Relaxed structures: P-6m2 WC(10-10) on P-4m2 Si3Ge(210) [diamond structure (310)]

6 cells of WC(10-10) on 1 of Si3Ge(210), with [0001] along [001]; the film is strained by −0.8% and −3.0% in the plane and +1.1% along its normal. The learned potential PET-MAD placed the film on the substrate, for up to three pairs of terminations. DFT then relaxed up to 6 Å on each side of the interface, with the rest of the substrate held and the rest of the film rigid, and the same atoms of each slab alone.

The interface (30 C, 13 Ge, 6 H, 39 Si and 30 W atoms), relaxed in r2SCAN+rVV10:
118
Lattice="5.496 0 0 0 8.6493 0 0 0 50.4" pbc="T T F"
H 2.479 3.709 7.577
H 4.026 5.462 8.01
H 1.049 2.549 8.548
H 0.542 6.645 8.464
Si 2.993 4.6 8.647
H 4.925 0.759 8.659
H 3.539 8.232 9.349
Ge 0.106 1.829 9.501
Si 1.391 6.06 9.543
Si 4.093 3.449 10.376
Si 2.689 7.753 10.471
Si 1.395 0.883 11.263
Ge 0 5.164 11.255
Si 2.749 2.6 12.115
Si 4.098 6.901 12.138
Ge 5.485 0.002 12.984
Si 1.411 4.33 12.989
Si 4.085 1.734 13.85
Si 2.752 6.053 13.863
Ge 0 3.46 14.718
Si 1.401 7.784 14.718
Si 2.748 0.865 15.582
Si 4.095 5.19 15.582
Si 1.401 2.595 16.447
Ge 0 6.919 16.447
Si 4.095 0 17.312
Si 2.748 4.325 17.312
Ge 0 1.73 18.177
Si 1.401 6.054 18.177
Si 4.095 3.46 19.042
Si 2.748 7.784 19.042
Si 1.401 0.865 19.907
Ge 0 5.19 19.907
Si 2.748 2.595 20.772
Si 4.095 6.919 20.772
Ge 0 0 21.637
Si 1.401 4.325 21.637
Si 4.095 1.73 22.502
Si 2.748 6.054 22.502
Ge 0 3.46 23.367
Si 1.401 7.784 23.367
Si 2.748 0.865 24.232
Si 4.095 5.19 24.232
Si 1.401 2.595 25.097
Ge 0 6.919 25.097
Si 2.706 4.377 25.937
Si 4.03 8.569 25.999
Ge 5.399 1.714 26.709
Si 1.358 6.061 26.935
Si 4.134 3.556 27.58
Si 2.819 7.667 27.885
Si 1.419 0.826 28.269
Ge 5.412 5.245 28.73
Si 2.519 2.7 28.964
Si 4.138 6.904 29.932
Ge 0.128 0.282 30.151
Si 1.361 4.209 30.312
Si 3.803 1.85 30.583
C 3.708 6.302 31.717
C 0.916 0.469 31.948
C 3.735 3.261 31.923
C 0.938 3.368 31.914
C 3.633 0.531 31.977
C 0.95 6.236 31.985
W 2.344 4.801 32.615
W 5.076 4.811 32.669
W 2.312 7.667 32.663
W 5.076 7.677 32.691
W 2.308 1.92 32.756
W 5.08 1.922 32.788
C 3.702 4.807 34.343
C 0.951 1.921 34.432
C 3.694 1.918 34.424
C 0.959 4.803 34.354
C 0.95 7.674 34.372
C 3.693 7.674 34.357
W 2.326 0.468 35.236
W 5.072 0.466 35.243
W 2.326 3.373 35.234
W 5.073 3.37 35.235
W 2.326 6.243 35.217
W 5.074 6.236 35.215
C 0.951 0.474 36.916
C 3.699 0.474 36.916
C 0.951 3.358 36.916
C 3.699 3.358 36.916
C 0.951 6.241 36.916
C 3.699 6.241 36.916
W 2.325 1.916 37.769
W 5.073 1.916 37.769
W 2.325 4.799 37.769
W 5.073 4.799 37.769
W 2.325 7.682 37.769
W 5.073 7.682 37.769
C 0.947 1.916 39.463
C 3.695 1.916 39.463
C 0.947 4.799 39.463
C 3.695 4.799 39.463
C 0.947 7.683 39.463
C 3.695 7.683 39.463
W 2.323 0.475 40.327
W 5.071 0.475 40.327
W 2.323 3.358 40.327
W 5.071 3.358 40.327
W 2.323 6.241 40.327
W 5.071 6.241 40.327
C 0.947 0.474 42.035
C 3.695 0.474 42.035
C 0.947 3.357 42.035
C 3.695 3.357 42.035
C 0.947 6.24 42.035
C 3.695 6.24 42.035
W 2.323 1.916 42.796
W 5.071 1.916 42.796
W 2.323 4.799 42.796
W 5.071 4.799 42.796
W 2.323 7.682 42.796
W 5.071 7.682 42.796

The slab of P-4m2 Si3Ge(210) [diamond structure (310)] alone (13 Ge, 6 H and 39 Si atoms), relaxed in r2SCAN+rVV10:
58
Lattice="5.496 0 0 0 8.6493 0 0 0 38.4" pbc="T T F"
H 2.479 3.709 7.636
H 4.026 5.462 8.069
H 0.542 6.645 8.523
H 1.049 2.549 8.607
H 4.925 0.759 8.718
Si 2.993 4.6 8.706
H 3.539 8.232 9.408
Ge 0.106 1.829 9.56
Si 1.391 6.06 9.602
Si 4.093 3.449 10.435
Si 2.689 7.753 10.53
Si 1.395 0.883 11.322
Ge 0 5.164 11.314
Si 2.749 2.6 12.174
Si 4.098 6.901 12.197
Ge 5.485 0.002 13.043
Si 1.411 4.33 13.048
Si 4.085 1.734 13.909
Si 2.752 6.053 13.922
Ge 0 3.46 14.777
Si 1.401 7.784 14.777
Si 2.748 0.865 15.642
Si 4.095 5.19 15.642
Si 1.401 2.595 16.506
Ge 0 6.919 16.506
Si 4.095 0 17.371
Si 2.748 4.325 17.371
Ge 0 1.73 18.236
Si 1.401 6.054 18.236
Si 4.095 3.46 19.101
Si 2.748 7.784 19.101
Si 1.401 0.865 19.966
Ge 0 5.19 19.966
Si 2.748 2.595 20.831
Si 4.095 6.919 20.831
Ge 0 0 21.696
Si 1.401 4.325 21.696
Si 4.095 1.73 22.561
Si 2.748 6.054 22.561
Ge 0 3.46 23.426
Si 1.401 7.784 23.426
Si 2.748 0.865 24.291
Si 4.095 5.19 24.291
Si 1.401 2.595 25.156
Ge 0 6.919 25.156
Si 2.716 4.343 25.99
Si 4.103 8.647 26.025
Ge 5.481 1.756 26.92
Si 1.386 6.048 26.916
Si 4.031 3.529 27.745
Si 2.829 7.712 27.761
Si 1.521 0.797 28.59
Ge 5.383 5.351 28.672
Si 2.765 2.59 29.51
Si 3.811 6.883 29.775
Ge 5.147 0.228 29.93
Si 0.631 3.509 29.959
Si 4.531 2.201 31.077

The strained slab of P-6m2 WC(10-10) alone (30 C and 30 W atoms), relaxed in r2SCAN+rVV10:
60
Lattice="5.496 0 0 0 8.6493 0 0 0 24" pbc="T T F"
C 0.933 0.463 6.614
C 3.681 0.463 6.614
C 0.933 3.346 6.614
C 3.681 3.346 6.614
C 0.933 6.23 6.614
C 3.681 6.23 6.614
W 2.307 1.905 7.253
W 5.055 1.905 7.253
W 2.307 4.788 7.253
W 5.055 4.788 7.253
W 2.307 7.671 7.253
W 5.055 7.671 7.253
C 0.933 1.905 8.965
C 3.681 1.905 8.965
C 0.933 4.788 8.965
C 3.681 4.788 8.965
C 0.933 7.671 8.965
C 3.681 7.671 8.965
W 2.307 0.463 9.811
W 5.055 0.463 9.811
W 2.307 3.346 9.811
W 5.055 3.346 9.811
W 2.307 6.229 9.811
W 5.055 6.229 9.811
C 0.933 0.464 11.495
C 3.681 0.464 11.495
C 0.933 3.347 11.495
C 3.681 3.347 11.495
C 0.933 6.23 11.495
C 3.681 6.23 11.495
W 2.307 1.905 12.349
W 5.055 1.905 12.349
W 2.307 4.788 12.349
W 5.055 4.788 12.349
W 2.307 7.671 12.349
W 5.055 7.671 12.349
C 0.929 1.905 14.042
C 3.677 1.905 14.042
C 0.929 4.788 14.042
C 3.677 4.788 14.042
C 0.929 7.672 14.042
C 3.677 7.672 14.042
W 2.306 0.464 14.907
W 5.054 0.464 14.907
W 2.306 3.347 14.907
W 5.054 3.347 14.907
W 2.306 6.23 14.907
W 5.054 6.23 14.907
C 0.929 0.463 16.614
C 3.677 0.463 16.614
C 0.929 3.346 16.614
C 3.677 3.346 16.614
C 0.929 6.229 16.614
C 3.677 6.229 16.614
W 2.305 1.905 17.375
W 5.053 1.905 17.375
W 2.305 4.788 17.375
W 5.053 4.788 17.375
W 2.305 7.671 17.375
W 5.053 7.671 17.375
